Relaxed point defects in Lu2W3O12 (Pbcn)

Each is one defect in a periodic cell, named by the atoms that it adds and removes. Nearby atoms may have rearranged, and its site needn't be the most stable one. Unless it was free, the lattice is the bulk crystal's, which may come from another functional.

One interstitial Be atom (BeLu8O48W12), relaxed in r2SCAN with the lattice free:
69
Lattice="-0.0915 9.9153 -0.0785 -0.0265 -0.0794 10.0156 13.4852 9.7057 9.8997" pbc="T T T"
O 1.163 10.759 1.617
O 2.347 3.642 2.093
W 0.037 9.671 2.454
O 0.94 8.71 3.64
W 1.943 3.939 3.799
W 4.78 8.519 3.852
O 1.867 5.685 4.073
O 0.378 3.2 4.173
O 4.423 10.423 4.402
O 3.169 3.218 4.861
Lu 5.074 12.365 5.115
Lu 1.729 7.49 5.291
O 3.657 8.448 5.559
O 7.065 11.581 5.589
Be 3.855 9.929 5.747
O 7.59 5.92 6.256
O 1.099 9.214 6.589
O 5.433 13.827 6.699
O 4.164 10.948 6.904
O 2.182 6.257 7.066
W 6.7 5.038 7.507
O 8.972 11.129 7.701
O 7.779 13.993 8.355
O 5.842 6.161 8.572
O 0.799 1.258 8.719
W 4.657 10.799 8.672
W 1.881 5.894 8.771
O 6.267 11.456 8.923
O 1.912 4.137 9.019
O 4.673 9.102 9.091
O 0.298 6.538 9.224
Lu 8.313 12.198 9.501
Lu 11.832 17.173 9.52
O 3.522 11.649 9.712
O 3.104 6.653 9.808
O 10.294 12.894 9.99
Lu 5.094 7.297 10.342
O 10.012 8.04 10.254
Lu 1.602 2.449 10.362
O 7.165 7.992 10.462
O 13.105 13.01 10.643
O 8.565 10.481 10.822
O 11.485 15.405 10.795
W 11.503 13.65 11.05
W 8.627 8.73 11.119
O 7.44 13.282 11.18
O 12.747 18.315 11.162
O 5.632 5.523 11.497
O 4.641 8.502 12.09
W 6.67 14.403 12.306
O 11.151 13.26 12.743
O 8.729 8.385 12.858
O 7.936 15.374 13.072
O 12.38 10.446 13.247
O 5.783 13.449 13.522
O 5.992 7.235 14.275
Lu 11.839 12.168 14.542
Lu 8.185 7.129 14.598
O 9.858 11.347 14.983
O 10.173 16.501 15.02
O 13.035 16.533 15.57
O 11.56 14.027 15.674
O 8.379 8.954 15.8
W 8.568 10.705 16.017
W 11.485 15.781 15.984
O 12.589 11.007 16.259
W 13.45 9.964 17.414
O 11.15 16.045 17.712
O 12.32 8.876 18.246
